Relaxed surfaces of Hf2BiZnNbTi3O16 (P-1)

Miller indices refer to the conventional cell with roughly a = 9.5 Å, b = 11.0 Å, c = 5.0 Å, alpha = 90.0°, beta = 93.6°, gamma = 90.0°. A slab's termination, or an adsorbate's site, needn't be the most stable one. Unless it was free, the lattice is the bulk crystal's, which may come from another functional.

A (22-1) slab (12 Bi, 24 Hf, 12 Nb, 192 O, 36 Ti and 12 Zn atoms), relaxed in r2SCAN+rVV10 with the first 96 atoms held:
288
Lattice="13.6426 0 0 -6.2929 13.299 0 0 0 32.3334" pbc="T T F"
O 4.088 4.192 13.471
O 10.997 4.259 13.529
O 0.972 10.869 13.469
O 7.879 10.879 13.583
O 1.319 4.292 13.67
O -1.8 10.988 13.674
O 8.25 4.424 13.755
O 5.065 11.044 13.761
O 5.926 6.37 13.887
O 2.847 13.039 13.92
O -0.758 6.347 13.987
O -3.973 13.02 14.012
Nb -0.313 9.744 14.32
Ti 2.767 2.842 14.417
Bi 7.933 6.363 14.447
Ti 6.356 9.858 14.357
Zn 4.877 12.977 14.4
Hf 1.265 6.071 14.514
Hf -1.982 12.953 14.476
O 6.331 0.055 14.559
O 13.17 0.166 14.591
Ti 9.551 2.894 14.564
O 3.187 6.73 14.579
O 10.018 6.828 14.597
O 4.146 1.717 14.758
O 10.985 1.827 14.79
O 1.006 8.353 14.752
O 7.837 8.451 14.77
Hf -3.884 9.11 14.834
Ti 1.472 12.288 14.785
Hf -0.637 2.228 14.872
Zn 6.147 2.205 14.949
Bi 3.09 8.819 14.902
Ti -5.386 12.34 14.932
Ti 4.667 5.324 14.992
Nb -2.306 5.437 15.029
O 1.354 2.162 15.337
O 8.176 2.143 15.428
O -1.861 8.835 15.362
O 5.098 8.811 15.462
O 5.958 4.138 15.588
O 2.774 10.758 15.594
O -0.819 4.194 15.674
O -3.938 10.889 15.679
O 3.144 4.303 15.766
O 0.026 10.923 15.82
O 10.051 4.312 15.879
O 6.936 10.99 15.877
O 1.029 6.141 16.513
O 7.762 6.074 16.456
O 4.646 12.752 16.454
O -2.089 12.761 16.567
O 4.992 6.175 16.655
O -1.719 6.306 16.739
O -4.904 12.926 16.745
O 1.873 12.87 16.659
O 12.814 1.622 16.905
O 9.6 8.253 16.872
O 5.994 1.603 16.997
O 2.916 8.229 16.972
Nb 3.361 11.627 17.304
Ti -3.612 11.74 17.342
Zn 1.201 1.56 17.385
Ti 6.441 4.724 17.402
Bi -2.035 8.245 17.431
Hf 7.984 1.537 17.461
O 10.005 1.938 17.544
Ti -0.418 4.776 17.549
Hf 4.939 7.954 17.499
O 3.202 2.048 17.575
O 6.86 8.613 17.564
O 0.049 8.711 17.581
O 7.82 3.599 17.743
O 4.68 10.236 17.737
Ti 11.439 0.871 17.769
O 1.016 3.71 17.774
O -2.132 10.334 17.754
Hf -0.21 10.993 17.819
Ti 4.58 0.923 17.916
Hf 3.037 4.111 17.857
Zn 9.821 4.087 17.933
Bi 6.764 10.701 17.887
Ti 8.341 7.206 17.976
Nb 1.367 7.32 18.014
O 5.028 4.044 18.321
O 1.813 10.717 18.346
O -1.793 4.025 18.413
O -4.871 10.694 18.446
O 9.632 6.02 18.573
O 6.447 12.64 18.579
O 2.855 6.076 18.659
O -0.264 12.772 18.664
O 6.818 6.185 18.751
O 3.7 12.805 18.805
O 0.083 6.195 18.864
O -3.033 12.872 18.862
O 9.921 0.661 7.399
O -1.969 6.483 7.396
O 3.597 0.508 7.53
O 8.46 0.819 7.509
O 7.414 7.143 7.565
O 0.957 0.495 7.684
O 5.749 2.294 7.841
O 4.676 7.308 7.772
O 12.318 2.448 7.857
O 0.944 6.747 7.946
O -4.272 9.18 7.938
O 2.433 9.203 8.079
Bi 9.813 5.463 8.21
O 7.173 4.563 8.307
O 2.691 3.086 8.392
O 9.607 3.075 8.445
Nb 6.058 6.19 8.438
O 6.379 9.661 8.417
Bi 0.644 2.315 8.474
Hf 7.622 2.626 8.545
O 0.497 4.421 8.452
Ti -0.765 5.955 8.54
O -0.477 9.615 8.498
O 4.257 11.286 8.503
Hf 4.378 9.176 8.638
Zn -2.497 9.422 8.567
O -2.585 11.45 8.571
Ti 2.924 12.586 8.627
Nb 4.206 1.705 8.705
Ti 7.935 8.622 8.71
Ti -4.051 12.693 8.686
Ti 10.976 1.791 8.904
Hf 2.333 5.307 8.901
Ti 1.028 8.493 8.896
O 1.307 11.851 8.902
Zn 6.205 11.716 9.077
Hf -0.669 11.658 9.171
O 4.399 5.081 9.269
O -5.422 11.687 9.424
O -2.189 5.04 9.52
O 12.226 0.36 9.565
O 9.205 7.044 9.603
O 5.415 0.357 9.704
O 2.461 7.09 9.813
O 9.554 0.534 9.917
O 2.698 0.603 9.915
O -0.451 7.247 9.93
O 6.444 7.186 9.945
O 0.411 2.294 10.485
O 7.37 2.406 10.465
O -2.669 8.991 10.533
O 11.316 2.452 10.635
O 4.275 8.976 10.621
O 4.593 2.529 10.683
O 1.441 9.189 10.723
O 8.222 9.172 10.66
O 2.172 4.505 10.795
O 9.126 4.472 11.024
O -0.758 11.056 11.01
O 6.012 11.112 11.037
Ti 12.691 0.926 11.336
Nb 9.581 7.829 11.287
Bi 4.22 4.405 11.407
Ti 2.642 7.948 11.414
Hf 11.089 4.237 11.457
Zn 1.249 11.054 11.511
Hf 8.028 11.118 11.47
O -3.583 11.488 11.533
O 3.198 11.558 11.514
Ti 5.852 1.047 11.558
O -0.521 4.835 11.592
O 6.305 4.944 11.563
O -5.82 13.15 11.743
O 1.013 13.214 11.714
O -2.702 6.482 11.798
O 4.129 6.512 11.796
Zn 2.496 0.415 11.932
Bi -0.638 6.909 11.937
Hf 6.012 7.206 11.915
Ti -2.275 10.331 11.881
Hf 9.299 0.39 11.953
Ti 0.897 3.42 12.024
Nb 7.701 3.645 11.983
Ti 4.588 10.477 11.976
O 11.308 0.267 12.332
O 4.512 0.263 12.45
O 8.085 6.975 12.373
O 1.392 6.937 12.477
O 2.303 2.307 12.585
O -0.876 8.853 12.636
O 9.158 2.319 12.692
O 6.016 9 12.716
O -0.508 2.384 12.788
O 6.402 2.403 12.832
O -3.624 9.075 12.839
O 3.266 9.122 12.894
O -2.211 7.942 19.44
O 0.946 1.362 19.502
O 7.855 1.381 19.545
O 4.678 7.989 19.494
O 11.832 1.446 19.641
O 8.682 8.064 19.618
O 5.044 1.458 19.748
O 1.93 8.211 19.698
O 2.836 3.502 19.883
O -0.337 10.127 19.856
O 9.682 3.498 20.001
O 6.612 10.089 19.96
Nb 13.289 0.119 20.35
Ti 6.451 0.345 20.309
Zn 4.852 3.35 20.401
Hf 11.691 3.375 20.38
Ti 10.109 6.587 20.357
Hf 8.686 9.858 20.418
Bi 1.693 10.155 20.396
Ti 3.329 6.733 20.452
O -3.074 10.552 20.537
O 3.757 10.582 20.535
O 0.042 3.85 20.619
O 6.875 3.914 20.591
O 1.576 12.229 20.741
Ti 1.495 2.718 20.775
O -2.144 5.506 20.82
O 4.638 5.576 20.8
Zn -0.194 6.01 20.822
O -5.25 12.12 20.77
Hf 6.669 5.946 20.863
Ti -1.587 9.116 20.92
Bi -3.166 12.659 20.927
Hf 3.608 12.827 20.876
Ti 8.299 2.839 20.998
Nb 5.116 9.235 21.046
O 1.813 6.008 21.323
O 8.686 5.952 21.296
O 5.571 12.592 21.309
O -1.117 12.559 21.538
O -0.387 7.875 21.61
O 2.755 1.236 21.65
O 9.674 1.312 21.698
O 6.475 7.892 21.673
O -3.221 8.088 21.713
O 6.937 1.471 21.849
O 3.724 8.073 21.8
O -0.023 1.359 21.868
O 4.65 3.162 22.418
O 11.436 3.231 22.417
O 1.506 9.817 22.404
O 8.253 9.878 22.388
O -1.407 9.974 22.521
O 1.932 3.408 22.629
O 5.493 10.02 22.73
O 8.764 3.405 22.768
O 3.243 12.024 22.814
O 6.477 5.377 22.909
O -3.344 11.983 23.064
Hf 1.723 5.406 23.163
Zn 8.493 5.348 23.257
Ti 10.014 1.974 23.43
O -0.253 5.213 23.431
Ti 0.027 8.571 23.438
Hf -1.278 11.757 23.432
Nb 3.141 2.06 23.628
Ti 5.106 4.371 23.647
Ti 6.762 8.442 23.623
Ti -1.869 4.478 23.706
Hf -3.324 7.888 23.696
Hf -0.274 1.139 23.789
O 3.64 5.614 23.762
O 10.441 5.778 23.831
O 1.531 7.449 23.835
Zn 3.552 7.642 23.766
Ti 1.819 11.109 23.793
O 4.656 0.679 23.941
O 11.383 0.69 23.889
Bi 6.704 1.45 23.86
O 8.318 7.403 23.916
Nb -5.003 10.874 23.896
O 0.558 12.643 23.882
O 7.525 12.501 24.026
Bi 4.884 11.601 24.124
O -1.379 7.861 24.255
O 5.327 7.884 24.396
O 0.111 10.317 24.387
O 8.672 1.317 24.476
O 1.599 1.471 24.492
O 6.39 3.27 24.649
O -3.621 9.756 24.562
O -1.113 2.946 24.825
O 3.75 3.257 24.803
O 7.283 9.921 24.768
O 11.07 3.104 24.935
O 3.023 10.581 24.938
